Relaxed structures from a DFT study of the aqueous oxidation of the Ge-H bond of Ge(GeH3)2F-H (a cluster model of germanium) by HO2⁻; 3 further explicit waters, multistep oxidation

They can include metastable forms and fragments. Learned potentials proposed many of the starting structures.

The reactants' complex (1 F, 3 Ge, 14 H and 5 O atoms, charge -1, singlet), relaxed in B3LYP-D4 in a continuum of water:
23
pbc="F F F"
F -3.449 -0.521 -0.936
Ge -1.667 -0.097 -0.576
Ge -1.992 2.147 0.326
Ge -0.666 -0.36 -2.781
H -1.385 -1.213 0.445
O 1.38 -0.542 1.005
O 0.875 0.284 -0.086
O 1.212 -2.933 -0.143
O -0.189 0.127 3.021
O 3.986 -0.164 0.968
H -0.642 2.853 0.554
H -2.758 2.081 1.663
H -2.824 2.972 -0.676
H -1.77 -0.563 -3.84
H 0.277 -1.579 -2.812
H 0.144 0.899 -3.144
H 0.989 1.192 0.244
H 1.267 -2.032 0.299
H 0.765 -2.757 -0.984
H -1.09 0.039 2.676
H 0.401 -0.147 2.252
H 4.15 0.608 1.529
H 2.987 -0.293 0.995

The products' complex (1 F, 3 Ge, 14 H and 5 O atoms, charge -1, singlet), relaxed in B3LYP-D4 in a continuum of water:
23
pbc="F F F"
F 1.383 0.074 1.763
Ge -0.22 -0.471 0.356
Ge 1.054 0.9 -1.212
Ge 0.374 -2.742 1.022
H -1.728 -1.571 -1.195
O -2.646 1.317 -2.07
O -1.831 -0.792 -0.628
O 3.873 -0.434 1.209
O -2.307 2.739 0.347
O -1.196 0.499 1.578
H 1.224 2.326 -0.648
H 0.364 0.999 -2.592
H 2.459 0.296 -1.426
H 0.192 -2.899 2.546
H 1.848 -3.033 0.674
H -0.511 -3.793 0.313
H 2.917 -0.243 1.415
H -2.462 2.359 -0.545
H 3.928 -0.344 0.246
H -2.341 0.501 -1.581
H -1.907 1.535 -2.658
H -0.554 0.793 2.245
H -1.912 1.984 0.841
